Relaxed structures: Ge2Bi2S5

The Ge and Bi atoms of Ge2Bi2S5 were arranged in different patterns on the sites that they share. All patterns used one cell of 18 atoms with 8 of these sites, and the atoms and the lattice relaxed.

Ge2Bi2S5 (P-3m1), P-3m1 order with 29% unlike pairs, relaxed in r2SCAN+rVV10 (VASP):
{"group": "P-3m1", "cell": {"a": 3.924, "c": 15.637}, "sites": [["Bi", "2c", 0, 0, 0.3156], ["Ge", "2d", "1/3", "2/3", 0.0971], ["S", "1a", 0, 0, 0], ["S", "2d", "1/3", "2/3", 0.4104], ["S", "2d", "1/3", "2/3", 0.8074]]}

Ge2Bi2S5 (P-3m1), P-3m1 order with 29% unlike pairs, relaxed in rev-vdW-DF2 (Quantum ESPRESSO):
{"group": "P-3m1", "cell": {"a": 3.943, "c": 15.61}, "sites": [["Bi", "2c", 0, 0, 0.3174], ["Ge", "2d", "1/3", "2/3", 0.9021], ["S", "1a", 0, 0, 0], ["S", "2d", "1/3", "2/3", 0.1939], ["S", "2d", "1/3", "2/3", 0.5863]]}

Ge2Bi2S5 (P3m1), P3m1 order with 43% unlike pairs, relaxed in r2SCAN+rVV10 (VASP):
{"group": "P3m1", "cell": {"a": 3.902, "c": 16.002}, "sites": [["Bi", "1b", "1/3", "2/3", 0.8938], ["Bi", "1c", "2/3", "1/3", 0.3238], ["Ge", "1a", 0, 0, 0.1088], ["Ge", "1c", "2/3", "1/3", 0.6592], ["S", "1a", 0, 0, 0.4162], ["S", "1a", 0, 0, 0.7977], ["S", "1b", "1/3", "2/3", 0.2001], ["S", "1b", "1/3", "2/3", 0.5887], ["S", "1c", "2/3", "1/3", 0.0117]]}

Ge2Bi2S5 (P3m1), P3m1 order with 43% unlike pairs, relaxed in rev-vdW-DF2 (Quantum ESPRESSO):
{"group": "P3m1", "cell": {"a": 3.925, "c": 15.875}, "sites": [["Bi", "1b", "1/3", "2/3", 0.8924], ["Bi", "1c", "2/3", "1/3", 0.3268], ["Ge", "1a", 0, 0, 0.1097], ["Ge", "1c", "2/3", "1/3", 0.6578], ["S", "1a", 0, 0, 0.421], ["S", "1a", 0, 0, 0.7941], ["S", "1b", "1/3", "2/3", 0.2015], ["S", "1b", "1/3", "2/3", 0.5859], ["S", "1c", "2/3", "1/3", 0.0109]]}

Ge2Bi2S5 (P3m1), P3m1 order with 21% unlike pairs, relaxed in rev-vdW-DF2 (Quantum ESPRESSO):
{"group": "P3m1", "cell": {"a": 3.906, "c": 31.145}, "sites": [["Bi", "1a", 0, 0, 0.1778], ["Bi", "1a", 0, 0, 0.6509], ["Bi", "1a", 0, 0, 0.8278], ["Bi", "1c", "2/3", "1/3", 0.9528], ["Ge", "1a", 0, 0, 0.3385], ["Ge", "1b", "1/3", "2/3", 0.0655], ["Ge", "1b", "1/3", "2/3", 0.5395], ["Ge", "1c", "2/3", "1/3", 0.44], ["S", "1a", 0, 0, 0.0097], ["S", "1a", 0, 0, 0.496], ["S", "1b", "1/3", "2/3", 0.226], ["S", "1b", "1/3", "2/3", 0.3993], ["S", "1b", "1/3", "2/3", 0.7012], ["S", "1b", "1/3", "2/3", 0.8953], ["S", "1c", "2/3", "1/3", 0.1091], ["S", "1c", "2/3", "1/3", 0.3], ["S", "1c", "2/3", "1/3", 0.5916], ["S", "1c", "2/3", "1/3", 0.7791]]}

Ge2Bi2S5 (P-3m1), P-3m1 order with 14% unlike pairs, relaxed in r2SCAN+rVV10 (VASP):
{"group": "P-3m1", "cell": {"a": 3.869, "c": 32.806}, "sites": [["Bi", "2c", 0, 0, 0.4111], ["Bi", "2d", "1/3", "2/3", 0.2937], ["Ge", "2c", 0, 0, 0.0762], ["Ge", "2d", "1/3", "2/3", 0.8206], ["S", "2c", 0, 0, 0.2458], ["S", "2d", "1/3", "2/3", 0.1437], ["S", "2d", "1/3", "2/3", 0.4572], ["S", "2d", "1/3", "2/3", 0.6485], ["S", "2d", "1/3", "2/3", 0.9585]]}

Ge2Bi2S5 (P-3m1), P-3m1 order with 14% unlike pairs, relaxed in rev-vdW-DF2 (Quantum ESPRESSO):
{"group": "P-3m1", "cell": {"a": 3.891, "c": 32.492}, "sites": [["Bi", "2c", 0, 0, 0.4115], ["Bi", "2d", "1/3", "2/3", 0.2928], ["Ge", "2c", 0, 0, 0.0754], ["Ge", "2d", "1/3", "2/3", 0.8212], ["S", "2c", 0, 0, 0.2435], ["S", "2d", "1/3", "2/3", 0.1422], ["S", "2d", "1/3", "2/3", 0.4586], ["S", "2d", "1/3", "2/3", 0.649], ["S", "2d", "1/3", "2/3", 0.96]]}
